Relaxed structures: In0.5Ga0.5As0.0625Sb0.9375/In0.0625Al0.9375As0.25Sb0.75 on In0.125Al0.875Sb(001)

Each layer is strained to the substrate's lattice, and an alloy is one quasirandom cell.

Bulk In0.0625Al0.9375As0.25Sb0.75, strained in its (001) plane (15 Al, 4 As, 1 In and 12 Sb atoms), relaxed in r2SCAN+rVV10:
32
Lattice="8.7823 0 0 0 8.7823 0 0 0 11.8148" pbc="T T T"
Al 0.142 4.406 0.829
Al 4.259 4.39 0.801
Al 4.271 8.781 0.834
In 0.104 8.766 0.851
Sb 6.573 4.412 2.23
As 2.222 4.408 2.26
As 2.306 8.767 2.341
Sb 6.483 8.764 2.307
Al 2.231 2.208 3.561
Al 2.304 6.577 3.642
Al 6.575 2.199 3.736
Al 6.46 6.587 3.816
Sb 0.061 2.173 5.136
Sb 0.04 6.605 5.125
Sb 4.346 2.195 5.175
As 4.331 6.599 5.155
Al 4.362 4.508 6.531
Al 0.019 4.396 6.611
Al 4.278 8.68 6.614
Al 0.124 8.77 6.694
Sb 2.222 4.406 8.085
Sb 6.553 4.41 8.072
As 2.219 8.76 8.078
Sb 6.574 8.764 8.086
Al 2.226 2.091 9.468
Al 2.21 6.685 9.492
Al 6.553 2.201 9.604
Al 6.569 6.58 9.633
Sb 0.052 2.262 11.029
Sb 0.053 6.517 11.032
Sb 4.332 2.175 11.104
Sb 4.332 6.605 11.106

A superlattice of the two layers (22 Al, 9 As, 12 Ga, 14 In and 39 Sb atoms), relaxed in r2SCAN:
96
Lattice="8.7823 0 0 0 8.7823 0 0 0 36.8251" pbc="T T T"
Ga 0.058 4.389 0.726
Ga 4.338 4.49 0.683
Ga 4.261 8.718 0.744
In 0.134 0.007 0.86
Sb 6.578 4.415 2.127
Sb 6.456 8.754 2.245
Sb 2.215 4.345 2.269
As 2.34 0.064 2.354
Ga 2.277 2.136 3.777
In 6.53 2.232 3.872
In 6.546 6.543 3.928
In 2.247 6.66 3.878
Sb 0.132 2.174 5.352
Sb 4.274 2.273 5.528
Sb 0.016 6.608 5.545
Sb 4.38 6.489 5.676
In 4.359 0.036 7.214
In 0.044 0.063 7.189
In 0.05 4.332 7.153
Ga 4.333 4.336 7.197
Sb 6.493 4.284 8.742
Sb 6.599 0.11 8.857
Sb 2.282 4.381 8.863
Sb 2.194 0 8.972
Ga 2.221 2.224 10.416
Ga 6.55 2.222 10.411
Ga 2.227 6.551 10.422
In 6.556 6.566 10.412
Sb 8.781 2.285 11.871
Sb 4.378 2.182 11.969
Sb 0.103 6.5 11.982
Sb 4.284 6.619 12.081
Ga 0.028 4.352 13.504
Ga 4.369 4.36 13.478
In 0.105 0.044 13.567
Ga 4.276 0.055 13.603
Sb 2.215 4.278 15.014
Sb 6.575 4.378 14.958
Sb 6.499 0.007 15.072
As 2.28 0.127 15.112
In 2.241 6.655 16.534
Ga 2.233 2.138 16.602
In 6.543 6.545 16.723
In 6.568 2.23 16.753
Sb 4.247 2.194 18.33
Sb 0.154 2.265 18.262
Sb 0.071 6.496 18.278
Sb 4.315 6.582 18.401
Al 4.247 0.011 19.875
Al 0.167 4.395 19.888
Al 4.24 4.372 19.885
In 0.123 8.762 19.887
Sb 6.58 4.393 21.28
Sb 6.483 8.776 21.333
As 2.218 4.405 21.353
As 2.306 8.762 21.413
Al 2.227 2.199 22.644
Al 2.306 6.579 22.726
Al 6.577 2.191 22.799
Al 6.46 6.589 22.851
Sb 0.056 2.169 24.215
Sb 4.352 2.192 24.249
Sb 0.031 6.605 24.192
As 4.344 6.599 24.224
Al 4.369 4.507 25.609
Al 0.017 4.397 25.686
Al 4.284 8.679 25.691
Al 0.121 8.766 25.769
Sb 2.222 4.406 27.164
Sb 6.556 4.409 27.159
As 2.218 8.759 27.154
Sb 6.577 8.763 27.169
Al 2.224 2.088 28.556
Al 2.209 6.689 28.577
Al 6.555 2.198 28.689
Al 6.572 6.583 28.717
Sb 0.049 2.257 30.128
Sb 0.053 6.522 30.126
Sb 4.336 2.166 30.191
Sb 4.335 6.615 30.189
Al 0.14 4.409 31.738
Al 4.259 4.394 31.683
In 0.095 8.765 31.778
Al 4.277 8.779 31.757
As 2.235 4.412 33.146
Sb 6.553 4.424 33.132
As 2.308 8.766 33.262
Sb 6.48 8.755 33.262
Al 2.24 2.223 34.458
Al 6.557 2.223 34.649
Al 2.321 6.565 34.559
Al 6.433 6.564 34.772
Sb 0.063 2.257 36.002
Sb 0.056 6.529 36.02
Sb 4.334 2.211 36.102
As 4.303 6.591 36.119
